Relaxed structures: NaMgHCl2

In NaMgHCl2, every Cl atom was replaced by Br or I. Each began in the structure of NaMgHCl2, and the atoms and the lattice relaxed within its symmetry.

NaMgHBr2 (P2/m), held on the lattice of NaMgHCl2, relaxed in PBEsol (VASP):
{"group": "P2/m", "cell": {"a": 3.639, "b": 3.552, "c": 6.944, "beta": 90.56}, "sites": [["Br", "2m", 0.4976, 0, 0.7284], ["H", "1b", 0, 0.5, 0], ["Mg", "1e", 0.5, 0.5, 0], ["Na", "1f", 0, 0.5, 0.5]]}
